Relaxed surfaces of CaMgBi (I4/mmm)

Miller indices refer to the conventional cell with roughly a = 4.6 Å, c = 16.5 Å. A slab's termination, or an adsorbate's site, needn't be the most stable one. Unless it was free, the lattice is the bulk crystal's, which may come from another functional.

A (001) slab (2 Bi, 2 Ca and 2 Mg atoms), relaxed in RPBE:
6
Lattice="4.6215 0 0 0 4.6215 0 0 0 20.5693" pbc="T T F"
Ca 0 0 7.624
Bi 2.311 2.311 7.963
Mg 2.311 0 10.285
Mg 0 2.311 10.285
Bi 2.311 2.311 12.606
Ca 0 0 12.945

A (001) slab with H added as an adsorbate (4 Bi, 4 Ca, 1 H and 4 Mg atoms), relaxed in RPBE with the first 8 atoms held:
13
Lattice="4.6215 4.6215 0 -4.6215 4.6215 0 0 0 20.5693" pbc="T T F"
Ca 0 0 6.374
Ca 0 4.622 6.374
Bi -2.311 2.311 6.713
Bi 2.311 2.311 6.713
Mg 0 2.311 9.035
Mg -2.311 4.622 9.035
Mg 2.311 4.622 9.035
Mg 0 6.932 9.035
Bi 2.311 2.554 11.202
Bi 2.311 6.689 11.202
Ca -4.188 4.622 12.008
Ca -0.433 4.622 12.008
H -2.311 4.622 13.245

A (001) slab with H added as an adsorbate (4 Bi, 4 Ca, 1 H and 4 Mg atoms), relaxed in RPBE with the first 8 atoms held:
13
Lattice="4.6215 4.6215 0 -4.6215 4.6215 0 0 0 20.5693" pbc="T T F"
Ca 0 0 6.374
Ca 0 4.622 6.374
Bi -2.311 2.311 6.713
Bi 2.311 2.311 6.713
Mg 0 2.311 9.035
Mg -2.311 4.622 9.035
Mg 2.311 4.622 9.035
Mg 0 6.932 9.035
Bi -2.311 2.311 11.195
Bi 2.311 2.311 11.195
Ca 0 4.622 11.813
Ca 0 0 12.049
H 0 0 14.065

A (001) slab with OH added as an adsorbate (4 Bi, 4 Ca, 1 H, 4 Mg and 1 O atoms), relaxed in RPBE with the first 8 atoms held:
14
Lattice="4.6215 4.6215 0 -4.6215 4.6215 0 0 0 20.5693" pbc="T T F"
Ca 0 0 6.374
Ca 0 4.622 6.374
Bi -2.311 2.311 6.713
Bi 2.311 2.311 6.713
Mg 0 2.311 9.035
Mg -2.311 4.622 9.035
Mg 2.311 4.622 9.035
Mg 0 6.932 9.035
Bi 2.311 2.581 11.194
Bi 2.311 6.664 11.193
Ca -4.144 4.601 12.088
Ca -0.477 4.601 12.088
O -2.311 4.643 13.491
H -2.311 5.41 14.089

A (001) slab with OH added as an adsorbate (4 Bi, 4 Ca, 1 H, 4 Mg and 1 O atoms), relaxed in RPBE with the first 8 atoms held:
14
Lattice="4.6215 4.6215 0 -4.6215 4.6215 0 0 0 20.5693" pbc="T T F"
Ca 0 0 6.374
Ca 0 4.622 6.374
Bi -2.311 2.311 6.713
Bi 2.311 2.311 6.713
Mg 0 2.311 9.035
Mg -2.311 4.622 9.035
Mg 2.311 4.622 9.035
Mg 0 6.932 9.035
Bi 2.314 2.314 11.186
Bi 2.307 6.929 11.187
Ca -0.005 4.617 11.763
Ca 0.004 0.004 12.213
O 0.061 0.061 14.218
H 0.093 0.093 15.18

A (001) slab (4 Bi, 4 Ca and 4 Mg atoms), relaxed in RPBE with the first 8 atoms held:
12
Lattice="4.6215 4.6215 0 -4.6215 4.6215 0 0 0 20.5693" pbc="T T F"
Ca 0 0 6.374
Ca 0 4.622 6.374
Bi -2.311 2.311 6.713
Bi 2.311 2.311 6.713
Mg 0 2.311 9.035
Mg -2.311 4.622 9.035
Mg 2.311 4.622 9.035
Mg 0 6.932 9.035
Bi -2.311 2.31 11.36
Bi 2.311 2.31 11.36
Ca 0 0 11.684
Ca 0 4.621 11.684

A (001) slab (4 Bi, 4 Ca and 4 Mg atoms), relaxed in r2SCAN+rVV10:
12
Lattice="4.5223 0 0 0 4.5223 0 0 0 28.6208" pbc="T T F"
Ca 0 0 7.587
Bi 2.261 2.261 7.975
Mg 2.261 0 10.217
Mg 0 2.261 10.217
Bi 2.261 2.261 12.405
Ca 0 0 12.941
Ca 2.261 2.261 15.68
Bi 0 0 16.216
Mg 2.261 0 18.404
Mg 0 2.261 18.404
Bi 0 0 20.646
Ca 2.261 2.261 21.034

A (112) slab (10 Bi, 10 Ca and 10 Mg atoms), relaxed in r2SCAN+rVV10:
30
Lattice="6.3955 0 0 0 8.7736 0 0 0 28.315" pbc="T T F"
Bi 0 0.673 7.353
Ca 3.198 1.368 7.724
Mg 1.513 7.047 8.396
Mg 4.883 7.047 8.396
Bi 3.198 4.501 8.605
Ca 0 3.756 8.703
Bi 3.198 8.494 10.502
Ca 0 0.241 10.715
Mg 1.61 5.847 11.238
Mg 4.785 5.847 11.238
Ca 3.198 2.797 11.621
Bi 0 3.253 11.849
Bi 0 7.319 13.51
Ca 3.198 7.803 13.683
Mg 1.599 4.694 14.158
Mg 4.797 4.694 14.158
Ca 0 1.586 14.632
Bi 3.198 2.069 14.805
Bi 3.198 6.136 16.466
Ca 0 6.592 16.694
Mg 1.588 3.542 17.077
Mg 4.808 3.542 17.077
Ca 3.198 0.374 17.6
Bi 0 0.894 17.813
Ca 3.198 5.632 19.612
Bi 0 4.888 19.71
Mg 1.685 2.341 19.919
Mg 4.711 2.341 19.919
Ca 0 8.02 20.591
Bi 3.198 8.716 20.962

A (213) slab (24 Bi, 24 Ca and 24 Mg atoms), relaxed in r2SCAN+rVV10:
72
Lattice="10.1122 0 0 -2.0224 17.4303 0 0 0 26.4014" pbc="T T F"
Mg 8.008 0.33 7.499
Ca 8.14 14.899 7.691
Ca 9.369 6.041 7.792
Bi 2.057 7.355 8.098
Bi 1.011 15.914 8.104
Bi 9.258 3.001 8.478
Bi 8.16 11.757 8.542
Mg 1.03 0.649 8.648
Mg -0.108 9.48 8.709
Ca 4.033 15.623 9.313
Mg 4.189 0.959 9.391
Ca 2.033 4.061 9.477
Ca 4.909 6.824 9.523
Ca 0.933 12.871 9.484
Mg 2.8 9.787 9.688
Bi 7.954 7.713 10.037
Mg 7.091 1.408 10.246
Bi 4.056 12.431 10.326
Bi 7.081 16.387 10.295
Bi 5.056 3.781 10.421
Mg 6.232 10.276 10.389
Ca 8.086 4.621 11.23
Mg -0.03 1.767 11.278
Ca 0.942 7.552 11.317
Ca 7.114 13.375 11.285
Ca 0.039 16.252 11.288
Mg -0.989 10.608 11.358
Bi 4.035 8.447 12.101
Bi 3.042 17.13 12.093
Mg 3.048 2.092 12.169
Bi 1.004 4.51 12.446
Mg 2.04 10.9 12.364
Bi 0.011 13.222 12.509
Ca 3.071 14.069 13.137
Mg 6.052 2.442 13.173
Ca 4.035 5.335 13.212
Ca 7.088 8.308 13.189
Mg 5.072 11.202 13.228
Ca 6.03 17.004 13.264
Bi 1 0.421 13.892
Mg 9.083 2.743 14.038
Bi 0.008 9.134 13.956
Mg 8.076 11.551 14.233
Bi 7.089 5.196 14.301
Bi 6.059 13.944 14.308
Mg 2.001 3.035 15.044
Ca 4.01 0.268 15.117
Ca 0.069 6.091 15.085
Mg 1.041 11.876 15.123
Ca -1.05 14.821 15.114
Ca 3.038 9.022 15.171
Mg 4.891 3.367 16.013
Bi 6.067 9.862 15.981
Bi 7.067 1.212 16.075
Bi 2.02 14.687 16.107
Mg 4.032 12.235 16.155
Bi 3.169 5.93 16.365
Mg 8.324 3.856 16.713
Ca 0.078 0.772 16.917
Ca 6.215 6.819 16.878
Ca -1.021 9.582 16.924
Mg 6.935 12.684 17.01
Ca 5.068 15.451 17.089
Mg 1.12 4.163 17.692
Mg -0.018 12.995 17.753
Bi 2.964 1.886 17.86
Bi 1.865 10.642 17.924
Bi 9.066 6.288 18.303
Bi 8.09 15.159 18.297
Ca 1.755 7.602 18.609
Ca 0.961 16.174 18.71
Mg 3.115 13.314 18.902

A (116) slab (10 Bi, 10 Ca and 10 Mg atoms), relaxed in r2SCAN+rVV10:
30
Lattice="6.3955 0 0 0 12.6009 0 0 0 25.3745" pbc="T T F"
Ca 0 8.855 7.685
Bi 3.198 9.378 7.805
Mg 1.505 11.704 8.753
Mg 4.89 11.704 8.753
Bi 0 1.703 8.889
Ca 3.198 2.083 9.611
Ca 3.198 6.568 9.589
Bi 0 6.74 9.947
Mg 1.609 9.349 10.741
Mg 4.786 9.349 10.741
Bi 3.198 11.986 11.31
Ca 0 3.908 11.447
Ca 0 12.364 11.692
Bi 3.198 4.304 11.902
Mg 1.599 6.943 12.687
Mg 4.797 6.943 12.687
Bi 0 9.581 13.472
Ca 3.198 1.521 13.683
Ca 3.198 9.977 13.928
Bi 0 1.899 14.065
Mg 1.589 4.536 14.633
Mg 4.807 4.536 14.633
Bi 3.198 7.146 15.428
Ca 0 7.317 15.786
Ca 0 11.803 15.764
Bi 3.198 12.182 16.485
Mg 1.693 2.181 16.621
Mg 4.703 2.181 16.621
Bi 0 4.508 17.57
Ca 3.198 5.031 17.689

A (110) slab (20 Bi, 20 Ca and 20 Mg atoms), relaxed in r2SCAN+rVV10:
60
Lattice="6.3955 0 0 0 16.3402 0 0 0 31.0088" pbc="T T F"
Mg 1.461 0 7.746
Mg 4.935 0 7.746
Bi 3.198 2.135 8.954
Bi 0 5.976 9.033
Bi 0 10.364 9.033
Bi 3.198 14.205 8.954
Ca 3.198 5.412 9.079
Ca 3.198 10.928 9.079
Ca 0 2.768 9.237
Ca 0 13.572 9.237
Mg 1.495 8.17 10.593
Mg 4.901 8.17 10.593
Mg 1.596 0 10.827
Mg 4.8 0 10.827
Ca 0 5.441 12.244
Bi 3.198 6.012 12.241
Bi 3.198 10.328 12.241
Ca 0 10.899 12.244
Ca 3.198 2.731 12.313
Ca 3.198 13.609 12.313
Bi 0 2.196 12.403
Bi 0 14.144 12.403
Mg 1.588 8.17 13.822
Mg 4.808 8.17 13.822
Mg 1.592 0 13.998
Mg 4.803 0 13.998
Ca 3.198 5.446 15.438
Ca 3.198 10.894 15.438
Bi 3.198 2.178 15.527
Bi 0 5.992 15.482
Bi 0 10.348 15.482
Bi 3.198 14.162 15.527
Ca 0 2.724 15.571
Ca 0 13.617 15.571
Mg 1.606 8.17 17.011
Mg 4.79 8.17 17.011
Mg 1.61 0 17.187
Mg 4.786 0 17.187
Bi 3.198 5.974 18.606
Bi 3.198 10.366 18.606
Ca 0 5.439 18.696
Ca 0 10.902 18.696
Bi 0 2.158 18.767
Ca 3.198 2.729 18.765
Ca 3.198 13.611 18.765
Bi 0 14.183 18.767
Mg 1.602 8.17 20.182
Mg 4.793 8.17 20.182
Mg 1.703 0 20.416
Mg 4.693 0 20.416
Ca 3.198 5.402 21.772
Ca 3.198 10.938 21.772
Ca 0 2.758 21.93
Ca 0 13.582 21.93
Bi 3.198 2.194 21.976
Bi 3.198 14.146 21.976
Bi 0 6.035 22.054
Bi 0 10.305 22.054
Mg 1.737 8.17 23.263
Mg 4.659 8.17 23.263

A (114) slab (10 Bi, 10 Ca and 10 Mg atoms), relaxed in r2SCAN+rVV10:
30
Lattice="6.3955 0 0 3.1978 10.3756 0 0 0 25.9215" pbc="T T F"
Ca 3.198 0.442 7.579
Bi 6.396 0.989 7.596
Bi 3.198 6.028 7.779
Mg 1.685 3.444 8.156
Mg 4.71 3.444 8.156
Ca 6.396 6.533 8.405
Ca 3.198 8.729 9.853
Bi 6.396 9.158 10.266
Mg 1.569 1.466 10.492
Mg 4.827 1.466 10.492
Bi 6.396 4.223 10.599
Ca 3.198 4.675 10.922
Ca 6.396 6.826 12.522
Bi 3.198 7.241 12.826
Mg 4.797 9.91 12.961
Mg 7.994 9.91 12.961
Bi 3.198 2.204 13.095
Ca 6.396 2.619 13.4
Ca 3.198 4.769 15
Bi 6.396 5.222 15.323
Mg 4.827 7.979 15.429
Mg 7.964 7.979 15.429
Bi 6.396 0.287 15.656
Ca 3.198 0.715 16.069
Ca 6.396 2.911 17.516
Mg 4.71 6.001 17.765
Mg 8.081 6.001 17.765
Bi 3.198 3.417 18.143
Bi 6.396 8.455 18.325
Ca 3.198 9.003 18.342

A (323) slab (18 Bi, 18 Ca and 18 Mg atoms), relaxed in r2SCAN+rVV10 with the first 21 atoms held:
54
Lattice="10.8572 0 0 -0.497 12.5911 0 0 0 26.2614" pbc="T T F"
Bi 8.238 8.652 11.177
Mg 3.296 6.221 11.297
Bi 9.212 3.79 11.418
Ca -0.16 6.628 11.91
Mg 5.18 8.732 11.908
Ca -0.337 10.835 11.907
Bi 1.645 1.082 12.399
Mg 7.064 11.243 12.52
Bi 2.122 8.812 12.64
Mg 9.444 1.162 13.131
Ca 3.927 3.266 13.129
Ca 3.608 11.65 13.132
Bi 5.413 6.104 13.621
Mg 0.471 3.673 13.742
Bi 6.386 1.242 13.862
Ca 7.872 4.081 14.355
Mg 2.355 6.184 14.353
Ca 7.694 8.287 14.351
Bi 9.18 11.126 14.844
Mg 4.238 8.695 14.964
Bi 10.154 6.264 15.085
Bi 7.103 6.471 7.368
Mg 1.905 3.469 8.002
Ca 9.472 4.397 8.317
Ca 9.593 8.336 8.295
Mg 4.372 6.092 8.391
Bi 0.115 11.183 8.622
Bi 1.264 6.294 8.755
Mg 6.113 8.615 9.038
Ca 2.952 0.615 9.492
Ca 2.55 9.198 9.508
Mg 8.151 11.469 9.639
Mg 10.455 1.289 9.745
Bi 4.399 3.523 9.821
Bi 5.063 11.29 9.915
Ca 6.93 1.596 10.669
Ca 6.752 5.777 10.699
Mg 1.42 3.757 10.874
Ca 1.122 0.715 15.574
Ca 0.788 9.191 15.562
Mg 6.071 11.19 15.709
Bi 2.485 3.629 16.328
Bi 3.095 11.407 16.327
Mg 8.451 1.085 16.361
Mg 10.257 3.533 16.619
Ca 5.121 1.615 16.824
Ca 5.005 5.749 16.764
Mg 1.456 6.377 17.214
Bi 6.254 8.643 17.434
Bi 7.438 3.737 17.63
Mg 3.192 8.963 17.889
Ca 8.78 10.56 17.932
Ca 8.768 6.627 17.96
Bi 0.405 8.51 18.855

A (213) slab (12 Bi, 12 Ca and 12 Mg atoms), relaxed in r2SCAN+rVV10 with the first 15 atoms held:
36
Lattice="8.7736 0 0 1.1655 10.0448 0 0 0 26.4014" pbc="T T F"
Mg 7.025 0.203 11.305
Ca 1.363 1.878 11.302
Ca 5.08 8.573 11.308
Bi 0.871 4.989 12.066
Mg 7.025 3.257 12.253
Bi 4.406 1.525 12.44
Ca 3.914 4.636 13.203
Mg 7.025 6.311 13.201
Ca 1.363 7.986 13.198
Bi 8.479 1.052 13.962
Mg 7.025 9.365 14.149
Bi 4.406 7.633 14.335
Ca 2.749 0.699 15.099
Mg 5.86 2.374 15.097
Ca 8.971 4.049 15.094
Ca 3.879 9.997 7.803
Bi 1.751 2.909 8.055
Bi 6.875 9.489 8.514
Mg 8.169 1.05 8.664
Ca 4.958 2.44 9.486
Ca 2.585 5.687 9.48
Mg 8.192 3.995 9.591
Bi 2.035 8.819 10.027
Bi 5.674 5.468 10.319
Mg 8.098 7.347 10.376
Bi 8.482 7.172 15.956
Bi 3.192 3.714 16.126
Mg 5.934 5.411 16.149
Ca 7.974 0.123 16.948
Mg 5.797 8.392 16.975
Ca 2.798 6.831 17.078
Mg 4.674 1.518 17.769
Bi 7.237 3.134 17.872
Bi 3.449 9.809 18.278
Ca 1.593 2.831 18.716
Mg 4.73 4.652 18.879

A (323) slab (18 Bi, 18 Ca and 18 Mg atoms), relaxed in r2SCAN+rVV10 with the first 21 atoms held:
54
Lattice="10.8572 0 0 -0.497 12.5911 0 0 0 26.0241" pbc="T T F"
Ca 2.985 0.792 11.177
Ca 2.666 9.176 11.18
Mg 8.006 11.28 11.179
Bi 4.471 3.63 11.669
Mg 10.386 1.2 11.79
Bi 4.947 11.36 11.91
Ca 6.93 1.607 12.403
Mg 1.413 3.71 12.401
Ca 6.752 5.814 12.399
Bi 8.238 8.652 12.892
Mg 3.296 6.221 13.012
Bi 9.212 3.79 13.132
Ca -0.16 6.628 13.625
Mg 5.18 8.732 13.623
Ca -0.337 10.835 13.621
Bi 1.645 1.082 14.114
Mg 7.064 11.243 14.234
Bi 2.122 8.812 14.355
Mg 9.444 1.162 14.845
Ca 3.927 3.266 14.844
Ca 3.608 11.65 14.847
Ca 1.706 10.986 7.64
Bi 3.335 1.389 7.843
Mg 6.958 8.85 7.772
Mg 8.91 11.179 8.106
Bi 4.068 8.941 8.156
Mg 0.493 1.159 8.849
Ca 5.827 3.27 8.781
Ca 5.37 11.806 8.804
Bi 7.203 6.175 9.079
Bi 8.345 1.292 9.221
Mg 2.292 3.614 9.526
Ca 9.634 4.182 10.019
Mg 4.276 6.475 9.977
Ca 9.526 8.265 9.957
Bi 1.229 6.26 10.417
Bi 0.186 11.125 10.419
Mg 6.067 8.82 10.639
Bi 6.393 1.286 15.48
Bi 5.356 6.221 15.512
Mg 2.26 5.856 16.015
Ca 7.848 8.249 16.009
Mg 0.264 3.494 16.104
Ca 7.878 4.183 16.104
Mg 4.319 8.847 16.479
Bi 9.144 11.135 16.721
Bi 10.232 6.285 16.854
Ca 0.761 9.112 17.228
Mg 6.154 11.345 17.178
Ca 1.317 0.585 17.273
Bi 2.652 3.443 17.798
Mg 8.585 1.318 17.857
Bi 3.315 11.026 18.175
Ca 5.015 1.485 18.35

A (323) slab (36 Bi, 36 Ca and 36 Mg atoms), relaxed in r2SCAN+rVV10 with the first 42 atoms held:
108
Lattice="12.6009 0 0 0.8565 21.6975 0 0 0 26.0241" pbc="T T F"
Mg 11.384 2.404 11.179
Ca 1.102 7.835 11.177
Ca 9.492 7.823 11.18
Mg 11.812 13.253 11.179
Ca 1.53 18.683 11.177
Ca 9.921 18.672 11.18
Bi 3.88 6.238 11.669
Bi 4.308 17.087 11.669
Mg 1.217 0.423 11.79
Mg 1.646 11.272 11.79
Bi 11.584 5.457 11.91
Bi 12.012 16.306 11.91
Ca 1.761 3.861 12.403
Ca 5.971 3.872 12.399
Mg 4.08 9.291 12.401
Ca 2.189 14.709 12.403
Ca 6.4 14.721 12.399
Mg 4.508 20.14 12.401
Bi 8.749 2.276 12.892
Bi 9.177 13.124 12.892
Mg 6.515 7.31 13.012
Mg 6.943 18.158 13.012
Bi 3.852 1.495 13.132
Bi 4.281 12.343 13.132
Mg 8.949 5.328 13.623
Ca 7.058 10.747 13.625
Ca 11.269 10.759 13.621
Mg 9.377 16.177 13.623
Ca 7.486 21.596 13.625
Ca 11.697 21.607 13.621
Bi 1.445 9.162 14.114
Bi 1.873 20.011 14.114
Mg 11.384 3.347 14.234
Mg 11.812 14.196 14.234
Bi 9.15 8.381 14.355
Bi 9.578 19.23 14.355
Mg 1.217 1.366 14.845
Ca 3.537 6.796 14.844
Ca 11.927 6.784 14.847
Mg 1.646 12.215 14.845
Ca 3.965 17.645 14.844
Ca 12.355 17.633 14.847
Ca 11.321 8.818 7.65
Ca 11.756 19.576 7.678
Mg 8.991 3.567 7.772
Bi 2.144 18.336 7.849
Bi 1.675 7.481 7.852
Mg 11.244 1.534 8.138
Bi 9.212 6.451 8.166
Mg 11.633 12.37 8.158
Bi 9.673 17.369 8.231
Ca 3.459 4.918 8.774
Ca 12.023 5.049 8.792
Mg 1.493 10.364 8.826
Ca 3.951 15.713 8.804
Ca 12.453 15.896 8.766
Mg 2.006 21.156 8.873
Bi 6.307 3.409 9.091
Bi 1.393 2.476 9.242
Bi 6.733 14.257 9.165
Bi 1.838 13.33 9.289
Mg 3.914 8.458 9.533
Mg 4.391 19.246 9.538
Ca 8.741 11.842 9.907
Ca 8.31 0.998 9.955
Ca 4.222 1.054 10.011
Mg 6.738 6.326 9.971
Ca 4.675 11.944 10.024
Mg 7.236 17.123 10.001
Mg 9.514 15.086 10.111
Bi 6.627 9.358 10.427
Bi 11.539 10.173 10.516
Bi 7.035 20.239 10.509
Bi 11.985 21.103 10.455
Mg 9.007 4.442 10.629
Mg 4.45 21.026 15.396
Bi 6.422 5.229 15.515
Bi 1.918 15.294 15.508
Bi 1.472 4.365 15.569
Bi 6.83 16.11 15.597
Mg 3.944 10.382 15.913
Ca 8.378 2.716 16.013
Mg 6.221 8.345 16.023
Ca 8.783 13.524 16
Ca 4.291 2.772 16.069
Ca 4.716 13.626 16.117
Mg 6.72 19.142 16.054
Mg 9.066 6.222 16.486
Mg 9.544 17.01 16.491
Bi 11.619 12.138 16.736
Bi 11.208 1.294 16.782
Bi 6.294 0.361 16.933
Bi 6.724 11.211 16.859
Mg 11.451 4.312 17.151
Ca 9.507 9.755 17.221
Mg 11.965 15.104 17.198
Ca 1.434 20.419 17.232
Ca 1.004 9.572 17.258
Ca 9.998 20.55 17.25
Bi 3.784 8.099 17.793
Mg 1.357 2.236 17.886
Mg 1.824 13.098 17.866
Bi 4.245 19.017 17.858
Bi 11.313 7.131 18.175
Bi 11.783 17.987 18.172
Mg 3.61 0.203 18.252
Ca 1.701 5.892 18.346
Ca 2.137 16.649 18.374

A (110) slab (10 Bi, 10 Ca and 10 Mg atoms), relaxed in r2SCAN+rVV10 with the first 12 atoms held:
30
Lattice="6.3955 0 0 -3.1978 8.1701 0 0 0 29.4099" pbc="T T F"
Mg 1.599 0 12.307
Mg 4.797 0 12.307
Bi 3.198 2.187 13.906
Ca 0 2.715 13.906
Ca 3.198 5.455 13.906
Bi 0 5.983 13.906
Mg 1.599 0 15.504
Mg 4.797 0 15.504
Bi 0 2.187 17.103
Ca 3.198 2.715 17.103
Ca 0 5.455 17.103
Bi 3.198 5.983 17.103
Bi 3.198 2.132 7.481
Bi 0 6.038 7.481
Ca 0 2.839 7.587
Ca 3.198 5.332 7.587
Mg 1.74 0 9.123
Mg 4.656 0 9.123
Bi 0 2.118 10.712
Ca 3.198 2.745 10.676
Ca 0 5.425 10.676
Bi 3.198 6.052 10.712
Mg 1.601 0 18.653
Mg 4.794 0 18.653
Ca 0 2.721 20.269
Ca 3.198 5.45 20.269
Bi 3.198 2.172 20.508
Bi 0 5.998 20.508
Mg 1.477 0 21.728
Mg 4.919 0 21.728

A (211) slab (24 Bi, 24 Ca and 24 Mg atoms), relaxed in r2SCAN+rVV10:
72
Lattice="10.1122 0 0 -4.0449 16.4649 0 0 0 27.0628" pbc="T T F"
Mg 4.959 16.282 7.829
Ca 7.179 5.17 8.016
Ca 0.07 13.378 7.986
Bi 7.106 1.993 8.219
Bi 0.071 10.297 8.179
Mg 4.84 8.053 8.631
Mg -2.229 16.341 8.624
Bi -0.006 5.97 8.662
Bi 3.036 14.236 8.711
Ca 2.999 10.999 9.206
Ca -0.085 2.791 9.33
Mg -1.822 8.363 9.386
Mg 5.186 0.103 9.476
Ca 2.953 5.482 9.803
Ca 5.978 13.734 9.947
Bi 3.022 2.212 10.126
Mg 1.179 8.347 10.112
Bi 6.073 10.438 10.114
Mg 8.017 0.195 10.694
Bi -1.055 14.476 10.743
Bi 6.025 6.167 10.783
Ca -0.963 11.19 11.089
Ca 6.079 2.957 11.204
Mg 0.986 0.289 11.642
Mg 4.032 8.499 11.573
Ca -0.984 5.778 11.743
Ca 2.035 14.009 11.842
Bi 2.054 10.77 12.303
Bi 9.095 2.54 12.39
Mg 7.109 8.6 12.399
Mg 4.08 0.383 12.485
Bi 2.038 6.455 12.77
Bi 5.045 14.673 12.876
Ca 5.079 11.431 13.148
Ca 2.041 3.221 13.178
Mg 0.018 8.71 13.332
Mg 7.06 0.517 13.731
Ca 5.038 6.006 13.885
Ca -2.045 14.26 13.915
Bi -2.012 11.018 14.187
Bi 5.041 2.771 14.292
Mg 2.999 8.843 14.578
Mg -0.03 0.626 14.664
Bi 8.096 6.686 14.673
Bi 0.98 14.921 14.76
Ca 0.998 11.682 15.221
Ca 8.063 3.448 15.32
Mg 6.093 8.937 15.421
Mg 3.047 0.727 15.489
Ca 1 6.269 15.859
Ca 3.996 14.501 15.973
Bi 1.054 3.059 16.28
Bi 4.088 11.216 16.319
Mg -0.939 9.031 16.369
Bi 4.057 7.014 16.937
Bi -3.039 15.253 16.949
Mg 5.899 0.879 16.951
Ca 7.168 11.957 17.116
Ca 4.126 3.745 17.26
Mg 1.893 9.124 17.587
Mg 8.9 0.864 17.677
Ca 7.163 6.435 17.732
Ca 0.035 14.692 17.857
Mg 2.238 1.173 18.432
Bi 7.085 3.256 18.4
Mg 5.263 9.35 18.439
Bi -0.002 11.455 18.351
Bi -0.028 7.233 18.844
Bi 2.962 15.394 18.884
Ca -0.1 4.056 19.047
Ca 2.964 12.313 19.076
Mg -1.925 9.409 19.233
